Relaxed structures: amorphous Sn31Zn30Si24Ga15 oxide

A learned potential made each cell by melting and quenching, and DFT then relaxed it at 0 K.

A cell of the glass, with its volume free (Ga6O62Si9Sn12Zn11), relaxed in r2SCAN+rVV10:
100
Lattice="10.8394 0 0 0 10.8394 0 0 0 10.8394" pbc="T T T"
O 3.378 3.59 0.002
O 9.387 10.811 0.036
O 6.575 7.013 0.492
O 1.407 1.188 0.609
Ga 2.471 5.342 0.635
Si 1.24 8.172 0.82
O 2.41 9.321 0.81
O 9.52 6.067 1.049
O 6.815 1.18 1.25
O 10.655 8.802 1.245
O 3.85 0.659 1.313
Si 9.428 9.837 1.348
O 9.897 2.886 1.355
Sn 2.828 2.369 1.54
O 8.079 8.952 1.475
O 5.102 9.283 1.489
Sn 4.809 7.305 1.573
Sn 7.91 2.742 1.728
O 1.504 6.865 1.702
O 4.103 5.493 1.849
O 1.774 4.105 1.886
Sn 7.878 6.616 2.08
Zn 6.67 10.305 2.137
O 7.101 4.541 2.205
Sn 3.43 9.928 2.558
O 9.635 10.736 2.681
Zn 0.433 0.725 2.992
O 4.084 3.104 3.073
Sn 5.32 4.708 3.237
Zn 0.101 6.432 3.191
O 6.124 6.691 3.152
O 1.776 1.922 3.299
O 3.737 8.022 3.278
O 1.456 9.828 3.435
O 9.163 7.263 3.471
O 7.955 2.434 3.697
Sn 2.201 3.923 3.829
O 7.161 10.072 3.95
Zn 8.837 9.118 4.008
O 0.391 4.733 4.078
O 4.095 0.015 4.172
O 3.656 5.269 4.572
O 1.37 7.317 4.599
Si 1.124 8.922 4.783
Ga 3.279 7.13 4.865
O 6.066 3.955 5.035
Si 7.411 2.985 5.101
O 10.43 9.252 5.284
Zn 10.526 3.679 5.418
Ga 6.608 10.673 5.555
O 2.062 3.313 5.699
O 2.546 9.161 5.663
Si 3.595 10.436 5.653
O 8.594 3.897 5.787
O 7.215 1.582 5.998
O 2.648 0.722 6.318
Zn 4.634 4.678 6.346
O 4.427 6.933 6.391
O 5.003 10.112 6.405
O 7.466 9.255 6.451
O 8.57 6.858 6.612
O 10.593 2.103 6.73
Si 2.737 2.266 6.675
Zn 5.902 8.183 6.751
Zn 8.882 1.343 7.08
O 4.266 2.665 7.063
Sn 9.293 8.646 7.132
O 10.789 4.521 7.349
Sn 8.829 5.153 7.472
O 0.283 8.12 7.659
O 9.376 10.506 7.852
Si 0.319 3.043 7.955
O 1.927 2.635 8.107
O 7.273 4.058 8.093
O 4.065 4.887 8.247
O 2.845 8.308 8.319
O 5.835 7.545 8.612
Sn 4.011 6.805 8.682
Si 1.335 8.691 8.718
O 8.002 1.596 8.86
Sn 3.977 2.98 9.093
O 1.283 10.239 9.15
Si 7.297 2.993 9.311
O 9.261 5.618 9.333
O 8.594 8.46 9.284
O 10.443 2.82 9.382
Ga 8.292 10.593 9.362
O 3.805 0.965 9.525
O 5.8 2.622 9.777
O 6.59 10.1 9.907
Ga 6.85 8.259 9.975
O 0.911 7.813 10.089
Zn 9.829 7.241 10.153
O 1.043 5.06 10.307
Ga 2.453 0.065 10.393
O 8.033 3.588 10.642
Zn 5.464 0.708 10.656
O 3.608 6.797 10.657
Zn 10.508 1.52 10.82
Sn 10.086 4.425 10.776

A cell of the glass, with its volume free (Ga6O63Si9Sn12Zn12), relaxed in r2SCAN+rVV10:
102
Lattice="10.8178 0 0 0 10.8178 0 0 0 10.8178" pbc="T T T"
Sn 0.529 10.148 0.033
Si 2.68 2.171 0.202
Sn 2.409 5.447 0.163
O 7.524 7.336 0.196
Zn 10.337 2.472 0.258
O 10.047 8.471 0.298
Si 8.418 8.666 0.362
Zn 5.39 6.995 0.646
Sn 7.986 0.565 0.679
O 0.837 4.22 0.721
Ga 8.008 5.581 0.708
O 5.987 0.271 0.9
O 9.991 0.568 0.903
O 6.289 5.148 1.07
O 1.374 6.833 1.108
O 9.637 5.599 1.543
O 3.801 5.15 1.564
O 8.015 9.429 1.74
O 1.6 10.044 1.736
O 2.362 2.216 1.768
O 5.25 2.779 1.859
Si 5.163 4.361 1.988
O 9.966 3.036 2.124
Si 10.748 4.469 2.063
O 5.281 7.869 2.319
Zn 1.781 8.237 2.279
O 7.799 1.337 2.534
Sn 5.793 1.145 2.929
O 4.022 0.146 3.02
Ga 6.864 8.572 2.979
Sn 2.126 0.797 3.136
O 7.843 6.943 3.226
Ga 9.427 1.749 3.397
O 0.7 4.74 3.44
O 5.272 4.879 3.554
Zn 4.345 6.695 3.563
O 2.497 7.322 3.726
O 0.248 0.885 3.88
O 6.184 10.084 3.851
O 10.472 7.269 4.096
Si 8.896 7.318 4.395
O 8.882 3.099 4.644
O 8.37 8.854 4.601
Ga 4.49 9.72 4.6
O 5.483 2.083 4.666
O 2.603 2.337 4.75
Sn 1.238 6.2 4.769
O 2.558 10.405 4.913
O 8.53 0.581 5.003
Sn 4.686 3.822 5.19
O 4.69 7.948 5.208
Zn 9.27 4.733 5.411
O 3.237 5.33 5.401
Zn 1.098 3.153 5.672
Si 8.669 9.963 5.713
Zn 0.713 10.675 5.688
O 8.635 6.513 5.815
Ga 8.795 2.035 6.127
O 0.331 4.897 6.065
Sn 3.396 1.11 6.201
O 6.033 4.841 6.249
O 4.941 10.69 6.296
O 10.106 9.664 6.386
O 10.59 1.783 6.513
O 1.679 7.314 6.512
Sn 3.653 7.016 6.631
O 4.318 2.714 6.947
O 7.658 9.876 7.016
O 1.981 0.383 7.369
Ga 6.37 0.362 7.386
O 8.881 4.394 7.389
O 7.62 1.835 7.51
O 1.678 3.183 7.725
Si 5.79 5.194 7.81
Sn 8.492 6.306 7.926
O 4.181 5.522 7.991
O 6.574 6.606 8.105
O 3.777 8.364 8.075
Zn 0.297 4.526 8.157
Zn 0.896 7.653 8.242
Sn 0.648 1.522 8.341
Zn 3.445 3.673 8.356
Zn 9.148 9.584 8.363
O 9.745 7.684 8.471
O 6.201 4.029 8.847
Sn 8.07 3.286 8.968
O 5.833 0.425 9.086
O 10.155 2.893 9.146
O 10.583 10.656 9.05
O 1.05 5.905 9.329
Si 3.401 8.415 9.633
O 1.791 8.819 9.741
O 8.635 5.188 9.791
O 8.061 9.825 10.072
O 1.352 1.436 10.327
O 3.042 3.597 10.254
Si 5.012 0.119 10.408
O 3.753 6.974 10.366
O 4.356 9.449 10.435
O 3.839 1.186 10.545
O 8.033 2.367 10.692
Zn 10.624 6.605 10.803

A cell of the glass, with its volume free (Ga6O63Si9Sn12Zn12), relaxed in r2SCAN+rVV10:
102
Lattice="10.9251 0 0 0 10.9251 0 0 0 10.9251" pbc="T T T"
O 4.827 3.378 0.228
Si 5.422 4.888 0.172
O 4.109 5.82 0.17
Sn 2.26 0.039 0.419
O 9.661 2.103 0.612
O 5.381 7.902 0.785
O 6.101 0.482 1.101
Sn 2.311 6.003 1.067
Zn 10.169 6.958 1.075
Zn 7.379 8.035 1.144
O 6.544 5.273 1.325
Zn 5.367 2.151 1.584
O 1.371 0.782 1.958
O 0.596 6.009 2.064
O 8.938 7.732 2.226
O 7.186 2.952 2.325
O 3.606 10.175 2.437
Sn 9.138 2.096 2.482
Sn 4.606 8.463 2.514
O 6.62 9.204 2.503
Si 6.797 10.797 2.454
O 8.322 0.319 2.598
O 2.979 7.247 2.57
O 2.433 4.328 2.718
Si 6.687 4.444 2.727
O -0.001 9.579 2.786
O 3.865 2.077 2.923
O 9.875 3.775 3.093
Si 0.713 0.015 3.231
O 5.101 4.373 3.23
Si 3.644 3.59 3.492
O 5.87 0.382 3.687
Sn 0.549 4.744 3.741
O 10.555 1.125 3.789
O 7.504 5.22 3.844
Ga 3.685 0.432 3.894
Sn 9.728 8.402 3.971
O 10.077 6.226 4.137
O 5.254 7.529 4.078
Zn 2.028 7.334 4.274
O 1.856 10.882 4.453
Si 8.698 5.727 4.861
O 3.621 3.608 5.122
O 0.526 8.376 5.054
O 8.638 9.69 5.133
O 6.63 2.799 5.164
O 0.88 3.232 5.215
O 1.749 5.627 5.16
O 8.216 7.204 5.294
Ga 6.115 1.086 5.358
Zn 5.412 4.43 5.37
O 3.196 8.511 5.479
O 4.314 0.768 5.6
Ga 10.778 1.78 5.568
Si 4.69 7.81 5.567
O 9.127 4.653 5.949
O 9.059 1.863 6.074
O 4.521 6.288 6.147
Ga 7.516 8.599 6.208
O 5.721 8.789 6.321
Sn 1.566 9.581 6.29
Ga 7.924 3.365 6.418
Sn 2.195 4.092 6.57
O 0.15 0.194 6.699
Zn 9.003 10.889 6.672
O 6.583 4.743 6.81
O 6.964 0.494 6.914
Zn 3.851 1.099 7.416
O 2.238 2.291 7.476
O 2.577 10.575 7.731
O 1.095 8.295 7.773
O 1.068 5.203 7.884
Zn 2.188 6.773 7.869
O 8.261 9.217 7.861
Sn 5.328 5.716 7.956
O 3.749 4.386 8.058
O 7.003 7.031 8.112
O 7.592 2.787 8.234
Si 6.835 1.314 8.319
O 3.987 7.181 8.504
Sn 1.183 0.901 8.576
O 10.589 2.126 8.642
O 5.271 1.308 8.747
Si 7.326 8.419 8.947
O 5.943 9.163 9.377
Zn 8.137 5.9 9.483
O 7.743 0.749 9.562
Ga 0.24 5.109 9.559
Sn 9.035 2.431 9.746
O 9.386 4.467 9.68
O 6.239 5.171 9.727
Zn 0.699 8.446 9.661
Zn 3.118 3.444 9.77
O 2.409 1.624 10.121
O 0.801 10.364 10.07
O 10.659 6.816 10.176
Sn 4.167 8.17 10.175
Zn 5.637 10.905 10.246
O 8.062 7.803 10.279
O 1.69 4.607 10.615
O 3.831 10.111 10.552
O 2.282 7.747 10.806

A cell of the glass, with its volume free (Ga6O64Si10Sn12Zn11), relaxed in r2SCAN+rVV10:
103
Lattice="10.7723 0 0 0 10.7723 0 0 0 10.7723" pbc="T T T"
O 5.918 7.314 0.049
Si 3.259 9.862 0.028
O 7.408 10.297 0.047
O 6.804 4.43 0.398
O 0.876 5.432 0.371
Zn 0.664 3.335 0.579
O 8.957 6.964 0.597
O 1.832 9.515 0.69
O 2.964 6.893 1.001
O 4.439 9.831 1.148
Zn 5.975 0.281 1.206
O 5.221 2.014 1.354
Zn 3.338 1.531 1.482
O 2.451 3.212 1.517
Zn 4.801 7.885 1.537
Si 1.56 6.27 1.65
O 10.188 9.675 1.683
Zn 8.324 9.601 1.762
O 10.635 2.222 2.055
O 9.569 4.575 2.055
Sn 6.19 3.482 2.305
O 0.591 7.351 2.297
Sn 8.516 6.268 2.399
O 7.514 8.037 2.526
O 2.171 0.574 2.825
Si 2.914 4.02 2.827
O 4.47 4.479 2.768
Sn 0.15 0.307 2.857
O 8.044 2.665 2.9
Si 9.629 3.206 2.925
O 1.954 5.31 2.9
O 6.953 10.539 2.871
O 6.916 5.234 3.022
O 5.003 8.104 3.5
O 9.466 0.887 4.05
O 5.842 2.292 4.041
Ga 6.757 8.801 4.048
O 9.355 6.67 4.12
Ga 0.24 7.545 4.081
O 2.763 3.116 4.215
O 2.627 8.914 4.24
Sn 7.509 1.105 4.308
Zn 5.662 5.98 4.272
O 10.315 3.538 4.37
O 10.745 9.382 4.354
Ga 2.73 10.73 4.493
Si 3.915 8.111 4.781
Ga 4.393 2.801 5.071
O 3.767 6.52 5.093
O 1.181 0.638 5.318
Zn 9.885 5.174 5.306
O 6.758 7.345 5.288
Zn 1.096 2.792 5.436
O 6.941 10.169 5.386
O 3.946 0.906 5.544
O 5.249 4.469 5.53
O 0.746 6.415 5.495
Si 0.273 10.117 5.811
O 7.816 2.17 6.093
O 4.457 8.893 6.057
O 8.194 5.014 6.365
O 9.714 10.663 6.544
O 1.107 9.119 6.74
Sn 6.726 3.73 6.796
O 2.476 4.041 6.783
Sn 3.791 5.494 6.855
Ga 5.902 9.599 6.873
O 5.016 2.574 6.985
O 10.696 2.71 7.023
Sn 7.65 6.861 7.018
O 9.448 7.746 6.951
Ga 9.301 1.601 7.14
Si 4.24 1.147 7.195
Sn 0.624 7.277 7.308
O 5.749 5.822 7.585
O 2.61 6.88 7.717
Zn 8.846 9.505 7.812
O 5.184 0.112 7.921
O 2.819 1.414 7.867
O 7.017 8.613 7.931
Zn 1.058 3.827 8.135
O 0.049 5.517 8.232
O 8.304 0.791 8.515
O 6.922 3.733 8.807
O 7.905 6.325 9.047
O 1.026 10.707 9.014
Si 1.982 1.189 9.232
O 3.981 5.434 9.451
O 0.789 7.654 9.544
O 3.612 8.836 9.605
O 9.295 8.887 9.571
O 1.366 2.626 9.666
Sn 5.968 5.687 9.672
Sn 2.777 7.047 9.735
Sn 9.942 6.01 9.96
Si 8.394 0.696 10.141
O 9.347 4.041 10.102
Zn 7.526 8.236 10.131
Si 7.817 3.542 10.181
O 3.13 0.714 10.384
Sn 0.117 9.633 10.462
O 9.898 0.666 10.653
O 7.707 2.052 10.751

A cell of the glass, with its volume free (Ga6O63Si9Sn12Zn12), relaxed in r2SCAN+rVV10:
102
Lattice="10.8663 0 0 0 10.8663 0 0 0 10.8663" pbc="T T T"
Ga 5.385 3.43 0.012
Zn 6.387 1.014 0.114
O 10.461 6.755 0.105
Sn 8.95 3.541 0.159
O 7.091 2.784 0.354
O 2.05 8.406 0.396
O 0.499 0.129 0.541
O 6.321 8.191 0.686
Zn 2.453 10.366 0.687
O 1.755 5.183 0.902
O 4.151 6.626 0.889
O 10.518 2.524 1.008
O 9.451 8.791 1.071
Zn 2.298 3.303 1.319
O 4.283 3.733 1.438
Sn 7.634 9.667 1.39
Si 10.11 7.371 1.588
O 5.946 10.838 1.716
Sn 2.276 6.945 1.785
Si 5.367 7.438 1.757
O 8.556 0.492 1.905
Sn 10.411 0.962 2.206
O 8.642 4.006 2.161
O 3.096 0.182 2.304
O 9.025 6.574 2.449
O 0.559 7.604 2.513
O 6.028 6.229 2.567
O 4.434 8.476 2.605
Ga 4.738 4.949 2.75
O 1.707 2.627 3.069
Si 9.276 5.144 3.163
O 7.433 8.906 3.204
Sn 4.767 10.377 3.24
O 10.862 4.92 3.432
O 3.192 6.018 3.428
O 0.465 10.817 3.698
Zn 8.093 2.944 3.829
Sn 2.342 0.924 4.012
O 9.921 2.161 4.02
O 4.361 1.553 4.096
O 5.314 4.11 4.207
O 8.372 4.889 4.486
Sn 0.772 3.563 4.674
Si 7.403 9.358 4.728
O 6.853 1.976 4.776
Si 5.395 2.618 4.783
O 3.305 10.148 4.779
O 5.947 10.107 4.95
O 8.783 10.169 5.246
Sn 10.312 0.702 5.424
O 2.677 4.16 5.484
Sn 3.274 6.28 5.472
O 1.289 1.711 5.572
Zn 7.998 6.163 5.793
O 7.58 8.124 5.754
O 4.499 7.782 5.938
O 9.903 7.019 5.988
O 0.04 4.535 6.238
O 1.585 6.794 6.277
O 4.936 2.903 6.358
Ga 9.376 8.702 6.51
Sn 4.352 9.761 6.48
Si 0.189 6.075 6.679
O 0.025 9.998 6.659
Si 3.638 3.821 6.824
O 9.752 1.875 6.896
O 4.231 5.347 7.007
O 4.352 0.653 7.437
Zn 5.674 7.229 7.49
O 2.582 9.429 7.454
O 7.299 6.2 7.598
O 7.663 0.554 7.737
Zn 5.954 1.735 7.719
O 5.865 9.259 7.812
Si 1.138 10.042 7.886
O 7.508 2.968 8.029
Si 8.669 1.824 8.068
O 2.971 3.119 8.084
O 10.689 6.174 8.283
O 8.842 8.605 8.31
Ga 7.481 9.793 8.5
O 1.28 0.674 8.563
Zn 7.01 4.664 8.683
Zn 8.863 6.685 8.936
Sn 3.253 1.323 9.048
O 0.669 8.943 8.967
O 4.547 7.636 9.146
O 2.414 6.168 9.237
Zn 2.589 8.232 9.228
O 9.341 1.685 9.567
O 5.326 4.775 9.672
O 5.092 1.934 9.758
O 10.732 3.727 9.767
Ga 4.105 6.057 9.929
Sn 0.76 5.441 9.971
Zn 5.215 9.252 10.03
O 3.619 10.386 10.015
O 8.307 5.175 10.085
Ga 0.373 1.792 10.159
O 7.118 10.221 10.271
O 2.192 2.137 10.601
Zn 0.107 9.189 10.731

A cell of the glass, with its volume free (Ga6O63Si9Sn12Zn12), relaxed in r2SCAN+rVV10:
102
Lattice="10.7839 0 0 0 10.7839 0 0 0 10.7839" pbc="T T T"
Sn 7.619 6.151 0.109
O 6.964 2.572 0.167
Ga 8.688 3.25 0.156
O 1.449 2.546 0.306
Zn 0.318 6.65 0.38
O 8.525 0.061 0.506
O 9.286 7.017 0.624
Zn 8.608 8.836 0.664
O 3.473 0.689 0.84
O 1.545 9.353 0.765
O 6.77 7.893 0.878
Si 2.647 8.221 1.102
Sn 6.797 0.915 1.201
O 4.041 4.848 1.234
Ga 5.38 9.002 1.232
Zn 5.794 3.882 1.263
O 9.986 3.462 1.418
O 1.893 6.845 1.595
Si 0.695 2.955 1.707
O 7.445 4.87 1.678
O 3.793 8.733 2.109
O 5.152 2.207 2.17
Si 4.209 0.891 2.29
O 9.649 9.1 2.334
O 0.735 1.491 2.456
O 1.511 4.087 2.546
O 5.485 10.576 2.466
O 7.915 1.277 2.781
Zn 9.507 0.179 2.897
Sn 3.073 5.432 2.866
O 10.199 6.306 2.987
Zn 8.559 5.114 3.16
O 4.661 6.526 3.442
Si 9.962 7.872 3.364
O 3.235 0.74 3.595
Zn 0.389 4.918 4.116
O 8.544 7.643 4.19
O 0.408 8.538 4.227
Zn 6.878 0.999 4.339
Sn 1.399 1.224 4.394
O 9.667 3.877 4.397
O 1.901 6.065 4.382
O 6.088 8.601 4.45
O 10.413 0.48 4.578
O 3.855 4.207 4.561
Si 4.86 7.539 4.658
O 7.274 4.441 4.774
O 8.115 10.191 4.909
O 3.529 8.439 5.049
Si 7.626 8.674 4.991
O 1.546 3.046 5.164
Zn 3.928 10.387 5.199
Si 8.463 3.545 5.432
O 8.155 1.964 5.538
Zn 5.545 4.706 5.46
Sn 1.577 7.678 5.501
O 5.523 0.527 5.585
Si 2.846 3.792 5.802
O 2.147 0.063 5.954
O 5.412 6.668 5.951
Ga 9.284 0.408 6.084
O 10.64 6.688 6.542
O 7.768 8.246 6.573
O 3.666 2.71 6.716
O 2.483 5.029 6.765
O 8.803 4.002 6.994
O 10.557 1.45 7.106
O 10.388 9.63 7.095
Ga 6.187 0.222 7.247
O 5.856 3.943 7.375
O 2.092 7.718 7.396
O 7.98 0.357 7.615
Sn 1.205 0.104 7.739
Sn 6.154 7.554 7.654
Sn 9.509 7.898 7.895
O 5.372 9.398 7.85
Si 4.703 2.95 7.952
Ga 9.96 2.961 7.984
Sn 1.17 5.909 8.005
O 5.29 1.469 8.375
O 0.582 3.998 8.421
Zn 7.377 4.611 8.357
O 4.55 6.744 8.473
O 7.687 6.653 8.553
Zn 3.428 8.345 8.64
O 2.084 1.582 8.909
O 2.752 10.077 9.036
O 3.925 3.624 9.238
O 0.039 7.036 9.207
O 8.618 8.988 9.33
Sn 8.979 0.157 9.35
Zn 4.466 0.119 9.528
O 9.311 2.137 9.509
Ga 2.02 3.372 9.469
O 0.174 10.649 9.559
O 8.638 4.691 9.834
O 2.122 5.362 9.813
Sn 4.086 5.688 10.145
O 5.993 5.186 10.214
O 3.582 7.72 10.599
Sn 1.74 0.399 10.692
O 5.831 10.353 10.723
